Relaxed surfaces of GeNb4Se8 (P63mc)

Miller indices refer to the conventional cell with roughly a = 7.0 Å, c = 14.2 Å. A slab's termination, or an adsorbate's site, needn't be the most stable one. Unless it was free, the lattice is the bulk crystal's, which may come from another functional.

A (0001) slab (2 Ge, 8 Nb and 16 Se atoms), relaxed in r2SCAN+rVV10 with the first 13 atoms held:
26
Lattice="6.9562 0 0 -3.4781 6.0242 0 0 0 26.9889" pbc="T T F"
Se -1.698 3.036 10.778
Se 1.698 3.036 10.778
Se 0 5.976 10.778
Se 0 0 10.858
Ge 3.478 2.008 12.319
Se 0 0 14.67
Se 3.478 0.003 14.782
Se 1.742 3.01 14.782
Se 5.214 3.01 14.782
Nb 1.646 0.95 16.399
Nb 5.31 0.95 16.399
Nb 0 4.016 16.408
Nb 3.478 4.123 16.399
Se 0 0 7.399
Se -1.731 3.017 7.5
Se 1.731 3.017 7.5
Se 0 6.015 7.5
Nb 0 1.901 9.118
Nb 3.478 2.008 9.115
Nb -1.832 5.074 9.118
Nb 1.832 5.074 9.118
Se 0 0 18.138
Se 3.478 0.074 18.061
Se 1.803 2.975 18.061
Se 5.153 2.975 18.061
Ge 0 4.016 19.45

A (0001) slab (4 Ge, 16 Nb and 32 Se atoms), relaxed in r2SCAN+rVV10 with the first 18 atoms held:
52
Lattice="6.9562 0 0 0 12.0484 0 0 0 29.3395" pbc="T T F"
Se 3.478 0.048 13.128
Se 1.78 2.988 13.128
Se 5.176 2.988 13.128
Se 0 6.072 13.128
Se 1.698 9.012 13.128
Se 5.258 9.012 13.128
Se 0 0 13.208
Se 3.478 6.024 13.208
Ge 0 4.016 14.67
Ge 3.478 10.04 14.67
Se 0 0 17.02
Se 3.478 6.024 17.02
Se 1.736 3.014 17.133
Se 5.22 3.014 17.133
Se 0 6.021 17.133
Se 1.742 9.038 17.133
Se 5.214 9.038 17.133
Se 3.478 12.045 17.133
Ge 0 8.027 8.341
Se 3.478 0.016 9.847
Se 1.747 2.995 9.848
Se 5.209 2.995 9.848
Se 0 6.012 9.811
Se 3.478 6.027 9.776
Se 1.748 9.05 9.804
Se 5.208 9.05 9.804
Se 0 12.044 9.765
Nb 1.658 0.955 11.473
Nb 5.298 0.955 11.473
Nb 0 3.977 11.482
Nb 3.478 4.099 11.475
Nb 1.818 6.992 11.49
Nb 5.138 6.992 11.49
Nb 0 10.133 11.487
Nb 3.478 10.076 11.493
Nb 0 1.888 18.74
Nb 1.814 5.08 18.746
Nb 5.142 5.08 18.746
Nb 1.643 11.085 18.75
Nb 5.314 11.085 18.75
Nb 3.478 2.006 18.784
Nb 0 8.043 18.773
Nb 3.478 7.952 18.758
Se 1.673 3.05 20.413
Se 5.283 3.05 20.413
Se 0 6.022 20.392
Se 1.751 9.049 20.396
Se 5.205 9.049 20.396
Se 3.478 11.96 20.424
Se 3.478 6.047 20.479
Se 0 12.03 20.489
Ge 3.478 1.998 21.812
